Relaxed crystal structures

AgZn2InSe4 (P-3m1), relaxed in r2SCAN+rVV10:
{"group": "P-3m1", "cell": {"a": 3.961, "c": 13.333}, "sites": [["In", "1a", 0, 0, 0], ["Ag", "1b", 0, 0, 0.5], ["Se", "2d", "1/3", "2/3", 0.1118], ["Zn", "2d", "1/3", "2/3", 0.2936], ["Se", "2d", "2/3", "1/3", 0.3649]]}

AgCd2AlS4 (Cmmm), relaxed in r2SCAN+rVV10:
{"group": "Cmmm", "cell": {"a": 7.62, "b": 10.683, "c": 3.678}, "sites": [["Al", "2a", 0, 0, 0], ["Ag", "2b", 0.5, 0, 0], ["Cd", "4f", 0.25, 0.25, 0.5], ["S", "4h", 0.2232, 0, 0.5], ["S", "4i", 0, 0.2288, 0]]}

AgZn2InS4 (P3m1), relaxed in r2SCAN+rVV10:
{"group": "P3m1", "cell": {"a": 3.785, "c": 12.666}, "sites": [["In", "1a", 0, 0, 0], ["S", "1b", "1/3", "2/3", 0.1107], ["Zn", "1b", "1/3", "2/3", 0.2942], ["S", "1c", "2/3", "1/3", 0.3547], ["Zn", "1c", "2/3", "1/3", 0.5382], ["S", "1a", 0, 0, 0.6068], ["Ag", "1b", "1/3", "2/3", 0.7514], ["S", "1c", "2/3", "1/3", 0.8809]]}

AgZn2InSe4 (P3m1), relaxed in r2SCAN+rVV10:
{"group": "P3m1", "cell": {"a": 3.966, "c": 13.196}, "sites": [["In", "1a", 0, 0, 0], ["Se", "1b", "1/3", "2/3", 0.1115], ["Zn", "1b", "1/3", "2/3", 0.2966], ["Se", "1c", "2/3", "1/3", 0.3582], ["Zn", "1c", "2/3", "1/3", 0.543], ["Se", "1a", 0, 0, 0.6136], ["Ag", "1b", "1/3", "2/3", 0.7539], ["Se", "1c", "2/3", "1/3", 0.8789]]}

AgZn2InSe4 (R3m), relaxed in r2SCAN+rVV10:
{"group": "R3m", "cell": {"a": 3.964, "c": 39.644}, "sites": [["In", "3a", 0, 0, 0], ["Se", "3a", 0, 0, 0.7038], ["Zn", "3a", 0, 0, 0.7655], ["Se", "3a", 0, 0, 0.1195], ["Zn", "3a", 0, 0, 0.1811], ["Se", "3a", 0, 0, 0.8714], ["Ag", "3a", 0, 0, 0.5847], ["Se", "3a", 0, 0, 0.293]]}

AgZn2InSe4 (P-3m1), relaxed in r2SCAN+rVV10:
{"group": "P-3m1", "cell": {"a": 3.964, "c": 26.411}, "sites": [["Ag", "1a", 0, 0, 0], ["Se", "2d", "1/3", "2/3", 0.0644], ["In", "2d", "2/3", "1/3", 0.1244], ["Se", "2c", 0, 0, 0.1805], ["Zn", "2c", 0, 0, 0.2726], ["Se", "2d", "1/3", "2/3", 0.3038], ["Zn", "2d", "1/3", "2/3", 0.3959], ["Se", "2d", "2/3", "1/3", 0.4318], ["Ag", "1b", 0, 0, 0.5]]}

AgZn2InSe4 (P3m1), relaxed in r2SCAN+rVV10:
{"group": "P3m1", "cell": {"a": 3.965, "c": 26.397}, "sites": [["In", "1a", 0, 0, 0], ["Se", "1b", "1/3", "2/3", 0.0557], ["Zn", "1b", "1/3", "2/3", 0.1478], ["Se", "1c", "2/3", "1/3", 0.1831], ["Ag", "1a", 0, 0, 0.2531], ["Se", "1b", "1/3", "2/3", 0.3157], ["In", "1c", "2/3", "1/3", 0.3762], ["Se", "1a", 0, 0, 0.432], ["Zn", "1a", 0, 0, 0.5245], ["Se", "1b", "1/3", "2/3", 0.5554], ["Zn", "1b", "1/3", "2/3", 0.6482], ["Se", "1c", "2/3", "1/3", 0.6791], ["Zn", "1c", "2/3", "1/3", 0.7715], ["Se", "1a", 0, 0, 0.8068], ["Ag", "1b", "1/3", "2/3", 0.877], ["Se", "1c", "2/3", "1/3", 0.9395]]}

AgZn2InSe4 (P63mc), relaxed in r2SCAN+rVV10:
{"group": "P6_3mc", "cell": {"a": 3.964, "c": 26.42}, "sites": [["In", "2b", "1/3", "2/3", 0], ["Se", "2b", "2/3", "1/3", 0.0557], ["Zn", "2b", "2/3", "1/3", 0.1481], ["Se", "2a", 0, 0, 0.179], ["Zn", "2a", 0, 0, 0.2715], ["Se", "2b", "2/3", "1/3", 0.307], ["Ag", "2b", "1/3", "2/3", 0.377], ["Se", "2a", 0, 0, 0.4395]]}

AgZn2InSe4 (P3m1), relaxed in HSEsol:
{"group": "P3m1", "cell": {"a": 3.966, "c": 13.616}, "sites": [["In", "1a", 0, 0, 0], ["Se", "1b", "1/3", "2/3", 0.1044], ["Zn", "1b", "1/3", "2/3", 0.286], ["Se", "1c", "2/3", "1/3", 0.3432], ["Zn", "1c", "2/3", "1/3", 0.5257], ["Se", "1b", "1/3", "2/3", 0.5836], ["Ag", "1b", "1/3", "2/3", 0.7686], ["Se", "1c", "2/3", "1/3", 0.8821]]}

AgZn2InSe4 (P-3m1), relaxed in HSEsol:
{"group": "P-3m1", "cell": {"a": 3.965, "c": 27.252}, "sites": [["In", "1a", 0, 0, 0], ["Se", "2d", "1/3", "2/3", 0.0573], ["Ag", "2d", "2/3", "1/3", 0.1155], ["Se", "2d", "2/3", "1/3", 0.2071], ["Zn", "2d", "1/3", "2/3", 0.2374], ["Se", "2d", "1/3", "2/3", 0.327], ["Zn", "2d", "2/3", "1/3", 0.3571], ["Se", "2d", "2/3", "1/3", 0.4464], ["In", "1b", 0, 0, 0.5]]}

AgZn2InS4 (P-3m1), relaxed in r2SCANh:
{"group": "P-3m1", "cell": {"a": 3.804, "c": 26.383}, "sites": [["In", "1a", 0, 0, 0], ["S", "2d", "1/3", "2/3", 0.0563], ["Ag", "2d", "2/3", "1/3", 0.1191], ["S", "2d", "2/3", "1/3", 0.2104], ["Zn", "2d", "1/3", "2/3", 0.2402], ["S", "2d", "1/3", "2/3", 0.3289], ["Zn", "2d", "2/3", "1/3", 0.3585], ["S", "2d", "2/3", "1/3", 0.4467], ["In", "1b", 0, 0, 0.5]]}

AgZn2InS4 (P-3m1), relaxed in r2SCAN+rVV10:
{"group": "P-3m1", "cell": {"a": 3.787, "c": 26.273}, "sites": [["In", "1a", 0, 0, 0], ["S", "2d", "1/3", "2/3", 0.0572], ["Ag", "2d", "2/3", "1/3", 0.1185], ["S", "2d", "2/3", "1/3", 0.2098], ["Zn", "2d", "1/3", "2/3", 0.2397], ["S", "2d", "1/3", "2/3", 0.3283], ["Zn", "2d", "2/3", "1/3", 0.358], ["S", "2d", "2/3", "1/3", 0.4461], ["In", "1b", 0, 0, 0.5]]}
